Relaxed structures from a DFT study of a free-standing 1.21 nm diameter [100] nanowire of TiSi2 (Fddd); with a the shortest axis and c the longest, 39 atoms per repeat

They can include metastable forms, forms that only their symmetry keeps from distorting, and reference structures, such as a clean host or a free molecule. Many lattices were held, and may come from another functional.

A wire (26 Si and 13 Ti atoms), relaxed in PBEsol:
39
Lattice="4.7813 0 0 0 22.9 0 0 -11.45 19.832" pbc="T F F"
Si 3.674 1.972 5.623
Si 1.044 8.121 5.592
Ti 1.235 2.943 5.748
Si 3.549 4.426 5.663
Si 1.167 5.569 5.657
Ti 3.483 7.1 5.714
Si 4.639 9.872 6.95
Ti 2.33 8.97 7.707
Ti 2.406 1.117 7.766
Si 4.762 2.164 7.827
Si 2.4 3.714 7.801
Ti 4.754 4.954 7.847
Si 2.322 6.302 7.799
Si 4.725 7.609 7.819
Si 1.198 11.395 8.241
Ti 3.57 10.998 9.292
Si 1.181 1.65 9.927
Ti 3.583 3.096 9.919
Si 1.19 4.3 9.93
Si 3.572 5.752 9.908
Ti 1.166 7.093 9.897
Si 3.572 8.449 9.887
Si 1.17 9.724 9.895
Si 3.545 0.492 9.958
Si 2.463 10.819 11.603
Si 2.438 7.72 11.896
Si 2.393 2.212 12.015
Si 4.743 3.767 12.04
Ti 2.377 5.066 12.001
Ti 4.747 1.14 12.098
Si 0.029 6.416 12.06
Ti 0.004 9.158 12.059
Si 2.485 9.476 13.518
Ti 1.099 2.951 14.096
Ti 3.415 7.034 14.098
Si 3.43 1.921 14.208
Si 3.56 4.379 14.16
Si 1.166 5.507 14.23
Si 0.929 7.926 14.276

A wire (26 Si and 13 Ti atoms), relaxed in r2SCAN:
39
Lattice="4.7813 0 0 0 22.9 0 0 -11.45 19.832" pbc="T F F"
Si 1.445 7.931 5.503
Si 3.751 1.917 5.601
Si 1.179 5.51 5.58
Ti 1.292 2.953 5.717
Si 3.615 4.384 5.672
Ti 3.741 7.056 5.722
Si 4.72 9.475 6.335
Ti 2.432 1.115 7.728
Si 0.001 2.166 7.806
Si 2.428 3.768 7.785
Ti 0.008 5.053 7.838
Si 2.347 6.408 7.763
Ti 2.387 9.165 7.756
Si 4.72 7.716 7.945
Si 4.744 10.891 8.194
Si 3.659 0.46 9.849
Si 1.22 1.636 9.904
Ti 3.587 3.082 9.911
Si 1.202 4.276 9.907
Si 3.599 5.766 9.928
Ti 1.224 7.111 9.944
Si 3.597 8.461 9.949
Si 1.204 9.769 9.916
Ti 3.619 11.034 10.521
Si 1.206 11.415 11.588
Si 2.405 2.142 12.015
Si 4.764 3.718 12.039
Ti 2.413 4.963 11.988
Si 0.067 6.304 12.044
Si 2.45 7.651 12.038
Ti 4.755 1.099 12.063
Ti 0.061 8.994 12.142
Si 2.511 9.904 12.924
Ti 1.138 2.91 14.092
Ti 3.685 7.071 14.149
Si 3.481 1.947 14.243
Si 3.599 4.395 14.178
Si 1.211 5.537 14.189
Si 1.355 8.121 14.258
